Relaxed point defects in Sr2CrMoO6 (I4/m)

Each is one defect in a periodic cell, named by the atoms that it adds and removes. Nearby atoms may have rearranged, and its site needn't be the most stable one. Unless it was free, the lattice is the bulk crystal's, which may come from another functional.

One O vacancy (Cr6Mo6O35Sr12, net moment 12 μB), relaxed in r2SCAN:
59
Lattice="2.7631 -8.2892 -3.9103 8.2892 -2.7631 3.9103 -2.7631 -8.2892 3.9103" pbc="T T T"
O 2.859 -8.2 -1.965
Sr 2.76 -11.053 -1.95
Sr 5.585 -8.328 -1.883
Sr 2.737 -5.469 -1.907
O 1.39 -9.646 -0.06
Cr 0.047 -16.545 -0.003
Mo 2.775 -13.83 -0.003
O 1.361 -12.452 -0.002
O 4.157 -12.454 -0.023
O 6.94 -12.408 0.001
Cr 5.539 -11.052 0.002
O 4.14 -9.68 -0.007
O 6.931 -9.671 0.024
Mo 2.79 -8.277 -0.009
O 1.426 -6.873 -0.004
Cr 5.525 -5.529 0.006
O 4.093 -4.194 -0.002
O 1.327 -4.072 0.036
O 4.177 -6.933 0.073
O 8.283 -13.822 1.945
Sr 2.77 -11.063 1.944
Sr 8.31 -11.041 1.932
Sr 0.049 -8.329 1.876
O 2.742 -8.321 1.949
O 8.325 -8.252 1.948
O 5.532 -16.577 1.963
O 2.707 -13.886 1.951
Sr 5.529 -13.809 1.96
O 5.507 -11.072 1.95
O 0.007 -11.04 1.959
Sr 5.538 -8.285 1.956
O -0.075 -5.61 1.956
Sr 2.769 -5.525 1.955
O 5.547 -5.499 1.959
O 2.786 -2.752 1.954
O 6.954 -9.703 3.826
O 6.982 -17.907 3.906
Mo 5.555 -16.557 3.918
O 4.162 -15.178 3.914
O 6.904 -15.162 3.903
Cr 8.295 -13.816 3.896
O 4.126 -12.392 3.917
O 6.898 -12.435 3.9
Mo 0.015 -11.036 3.921
Mo 5.543 -11.04 3.897
O 1.478 -9.764 3.918
O -1.265 -9.56 3.91
O 4.209 -9.623 3.909
Cr 2.758 -8.304 3.901
Cr 8.283 -8.287 3.909
O 1.26 -7.032 3.907
O 4.082 -6.855 3.89
O 6.86 -6.942 3.906
Mo 5.527 -5.513 3.901
O 6.948 -4.171 3.923
Sr 5.491 -8.238 5.813
Sr 5.53 -13.795 5.862
Sr 2.79 -11.045 5.871
O 5.606 -10.985 5.86
